Relaxed crystal structures

W2Mo3 (I4/mmm), relaxed in r2SCAN:
{"group": "I4/mmm", "cell": {"a": 3.158, "c": 15.782}, "sites": [["W", "4e", 0, 0, 0.3998], ["Mo", "2a", 0, 0, 0], ["Mo", "4e", 0, 0, 0.2]]}

Mo3Te4 (R-3), relaxed in r2SCAN:
{"group": "R-3", "cell": {"a": 10.367, "c": 11.922}, "sites": [["Mo", "18f", 0.0132, 0.155, 0.4049], ["Te", "6c", 0, 0, 0.2149], ["Te", "18f", 0.0091, 0.371, 0.2536]]}

MoTe2 (Pmn21), no spin, relaxed in r2SCAN:
{"group": "Pmn2_1", "cell": {"a": 3.496, "b": 6.346, "c": 14.954}, "sites": [["Mo", "2a", 0, 0.5737, 0.5], ["Mo", "2a", 0, 0.0655, 0.0132], ["Te", "2a", 0, 0.8333, 0.6438], ["Te", "2a", 0, 0.6738, 0.1044], ["Te", "2a", 0, 0.3252, 0.8694], ["Te", "2a", 0, 0.1819, 0.4088]]}

Mo3Te4 (R-3), relaxed in PBEsol:
{"group": "R-3", "cell": {"a": 10.105, "c": 11.74}, "sites": [["Mo", "18f", 0.0168, 0.1602, 0.4027], ["Te", "6c", 0, 0, 0.2112], ["Te", "18f", 0.0005, 0.3694, 0.2519]]}

MoCoB (Pnma), relaxed in r2SCAN:
{"group": "Pnma", "cell": {"a": 5.708, "b": 3.223, "c": 6.565}, "sites": [["Mo", "4c", 0.027, 0.25, 0.174], ["Co", "4c", 0.143, 0.25, 0.5577], ["B", "4c", 0.2732, 0.25, 0.8755]]}

MoCoB (Pnma), relaxed in PBEsol:
{"group": "Pnma", "cell": {"a": 5.684, "b": 3.215, "c": 6.54}, "sites": [["Mo", "4c", 0.0274, 0.25, 0.174], ["Co", "4c", 0.1434, 0.25, 0.5575], ["B", "4c", 0.2723, 0.25, 0.8751]]}

MoZnAl2 (I4/mmm), relaxed in r2SCAN:
{"group": "I4/mmm", "cell": {"a": 3.762, "c": 8.27}, "sites": [["Mo", "2a", 0, 0, 0], ["Zn", "2b", 0, 0, 0.5], ["Al", "4d", 0, 0.5, 0.25]]}

NbMo2Re (Immm), relaxed in r2SCAN:
{"group": "Immm", "cell": {"a": 3.167, "b": 4.473, "c": 9.001}, "sites": [["Nb", "2a", 0, 0, 0], ["Mo", "4j", 0.5, 0, 0.2518], ["Re", "2c", 0.5, 0.5, 0]]}

NbMo2Re (F-43m), relaxed in r2SCAN:
{"group": "F-43m", "cell": {"a": 6.336}, "sites": [["Nb", "4a", 0, 0, 0], ["Re", "4c", 0.25, 0.25, 0.25], ["Mo", "4b", 0.5, 0.5, 0.5], ["Mo", "4d", 0.75, 0.75, 0.75]]}
